Relaxed structures: Ti2PtAl3

Films of Ti2PtAl3 were cut with (010) or (100) faces. Each has the bulk's composition, and bare surfaces. Indices refer to the conventional cell of the ordered crystal (Cmmm). The in-plane lattice was held at the bulk's, and all atoms relaxed.

The (010) surface of Ti2PtAl3 (Cmmm), 12.0 Å film, relaxed in r2SCAN:
12
Lattice="4.01 0 0 0 3.8104 0 0 0 22.9988" pbc="T T F"
Ti 0 0 6.525
Al 2.005 1.905 6.597
Pt 2.005 0 8.482
Al 0 1.905 8.493
Al 2.005 1.905 10.437
Ti 0 0 10.49
Ti 0 1.905 12.509
Al 2.005 0 12.562
Al 0 0 14.506
Pt 2.005 1.905 14.517
Al 2.005 0 16.402
Ti 0 1.905 16.474

The (010) surface of Ti2PtAl3 (Cmmm), 12.0 Å film, relaxed in PBEsol:
12
Lattice="4.0031 0 0 0 3.7808 0 0 0 22.9988" pbc="T T F"
Ti 0 0 6.554
Al 2.002 1.89 6.592
Pt 2.002 0 8.493
Al 0 1.89 8.498
Al 2.002 1.89 10.441
Ti 0 0 10.494
Ti 0 1.89 12.505
Al 2.002 0 12.557
Al 0 0 14.501
Pt 2.002 1.89 14.506
Al 2.002 0 16.407
Ti 0 1.89 16.445

The (100) surface of Ti2PtAl3 (Cmmm), 9.5 Å film, relaxed in r2SCAN:
30
Lattice="4.01 0 0 0 12.0533 0 0 0 20.5631" pbc="T T F"
Ti 0 1.919 6.432
Ti 0 10.134 6.432
Al 2.005 3.973 6.484
Al 2.005 8.081 6.484
Al 0 6.027 6.55
Pt 2.005 0 6.793
Pt 2.005 6.027 8.32
Al 2.005 1.994 8.375
Ti 0 4.007 8.368
Ti 0 8.046 8.368
Al 2.005 10.059 8.375
Al 0 0 8.471
Pt 2.005 0 10.282
Ti 0 2.059 10.282
Al 2.005 4.109 10.282
Al 0 6.027 10.282
Al 2.005 7.944 10.282
Ti 0 9.994 10.282
Al 0 0 12.092
Al 2.005 1.994 12.188
Ti 0 4.007 12.195
Pt 2.005 6.027 12.243
Ti 0 8.046 12.195
Al 2.005 10.059 12.188
Pt 2.005 0 13.771
Al 0 6.027 14.013
Ti 0 1.919 14.131
Al 2.005 3.973 14.079
Al 2.005 8.081 14.079
Ti 0 10.134 14.131

The (100) surface of Ti2PtAl3 (Cmmm), 9.5 Å film, relaxed in PBEsol:
30
Lattice="4.0031 0 0 0 12.0159 0 0 0 20.5631" pbc="T T F"
Ti 0 1.886 6.47
Al 2.002 3.955 6.5
Al 2.002 8.061 6.5
Ti 0 10.13 6.47
Al 0 6.008 6.569
Pt 2.002 0 6.808
Pt 2.002 6.008 8.341
Al 2.002 1.988 8.392
Ti 0 3.99 8.371
Ti 0 8.026 8.371
Al 2.002 10.028 8.392
Al 0 0 8.499
Pt 2.002 0 10.282
Ti 0 2.065 10.282
Al 2.002 4.098 10.282
Al 0 6.008 10.282
Al 2.002 7.917 10.282
Ti 0 9.951 10.282
Al 0 0 12.064
Al 2.002 1.988 12.171
Ti 0 3.99 12.192
Pt 2.002 6.008 12.222
Ti 0 8.026 12.192
Al 2.002 10.028 12.171
Pt 2.002 0 13.756
Al 0 6.008 13.994
Ti 0 1.886 14.093
Al 2.002 3.955 14.063
Al 2.002 8.061 14.063
Ti 0 10.13 14.093
